Relaxed crystal structures

Au2Tl2Br (I4/mmm), relaxed in r2SCAN+rVV10:
{"group": "I4/mmm", "cell": {"a": 3.865, "c": 17.752}, "sites": [["Br", "2a", 0, 0, 0], ["Au", "4d", 0, 0.5, 0.25], ["Tl", "4e", 0, 0, 0.3909]]}

Cs2AgBr4 (I4/mmm), relaxed in r2SCAN+rVV10:
{"group": "I4/mmm", "cell": {"a": 5.348, "c": 17.704}, "sites": [["Ag", "2a", 0, 0, 0], ["Cs", "4e", 0, 0, 0.3581], ["Br", "4c", 0, 0.5, 0], ["Br", "4e", 0, 0, 0.1558]]}

TlIBr (I-4m2), relaxed in r2SCAN+rVV10:
{"group": "I-4m2", "cell": {"a": 6.252, "c": 6.103}, "sites": [["Tl", "2a", 0, 0, 0], ["I", "2c", 0, 0.5, 0.25], ["Br", "2d", 0, 0.5, 0.75]]}

TlIBr (I4/mmm), relaxed in r2SCAN+rVV10:
{"group": "I4/mmm", "cell": {"a": 4.571, "c": 19.942}, "sites": [["I", "4c", 0, 0.5, 0], ["Tl", "4e", 0, 0, 0.163], ["Br", "4e", 0, 0, 0.3184]]}

Tl2Te2Br (I4/mmm), relaxed in r2SCAN+rVV10:
{"group": "I4/mmm", "cell": {"a": 4.378, "c": 17.667}, "sites": [["Br", "2a", 0, 0, 0], ["Te", "4d", 0, 0.5, 0.25], ["Tl", "4e", 0, 0, 0.4057]]}

Tl2Se2Br (I4/mmm), relaxed in r2SCAN+rVV10:
{"group": "I4/mmm", "cell": {"a": 3.957, "c": 18.39}, "sites": [["Br", "2a", 0, 0, 0], ["Se", "4d", 0, 0.5, 0.25], ["Tl", "4e", 0, 0, 0.3966]]}

Tl3Te4Br (P4/mmm), relaxed in r2SCAN+rVV10:
{"group": "P4/mmm", "cell": {"a": 4.394, "c": 14.404}, "sites": [["Tl", "1a", 0, 0, 0], ["Te", "4i", 0, 0.5, 0.1939], ["Tl", "2h", 0.5, 0.5, 0.3847], ["Br", "1b", 0, 0, 0.5]]}

Tl2Te4Br (Cmmm), relaxed in r2SCAN+rVV10:
{"group": "Cmmm", "cell": {"a": 4.378, "b": 25.769, "c": 4.202}, "sites": [["Br", "2a", 0, 0, 0], ["Tl", "4j", 0, 0.4342, 0.5], ["Te", "4i", 0, 0.3231, 0], ["Te", "4j", 0, 0.1745, 0.5]]}

Tl2Te3Br (Cmcm), relaxed in r2SCAN+rVV10:
{"group": "Cmcm", "cell": {"a": 4.278, "b": 43.507, "c": 4.363}, "sites": [["Te", "4c", 0, 0.2498, 0.25], ["Tl", "4c", 0, 0.8156, 0.25], ["Br", "4c", 0, 0.6488, 0.25], ["Tl", "4c", 0, 0.893, 0.25], ["Te", "4c", 0, 0.4566, 0.25], ["Te", "4c", 0, 0.0443, 0.25]]}

Tl2Te2Br (I4/mmm), relaxed in r2SCAN:
{"group": "I4/mmm", "cell": {"a": 4.406, "c": 18.01}, "sites": [["Br", "2a", 0, 0, 0], ["Te", "4d", 0, 0.5, 0.25], ["Tl", "4e", 0, 0, 0.4049]]}

Tl2Te2Br (Amm2), relaxed in r2SCAN+rVV10:
{"group": "Amm2", "cell": {"a": 4.345, "b": 4.486, "c": 18.301}, "sites": [["Tl", "2a", 0, 0, 0], ["Br", "2b", 0.5, 0, 0.5675], ["Tl", "2b", 0.5, 0, 0.1973], ["Te", "2a", 0, 0, 0.3452], ["Te", "2b", 0.5, 0, 0.8446]]}

Tl2Te2Br (Immm), relaxed in r2SCAN+rVV10:
{"group": "Immm", "cell": {"a": 4.206, "b": 4.543, "c": 17.667}, "sites": [["Tl", "4i", 0, 0, 0.4057], ["Te", "4j", 0.5, 0, 0.2478], ["Br", "2a", 0, 0, 0]]}
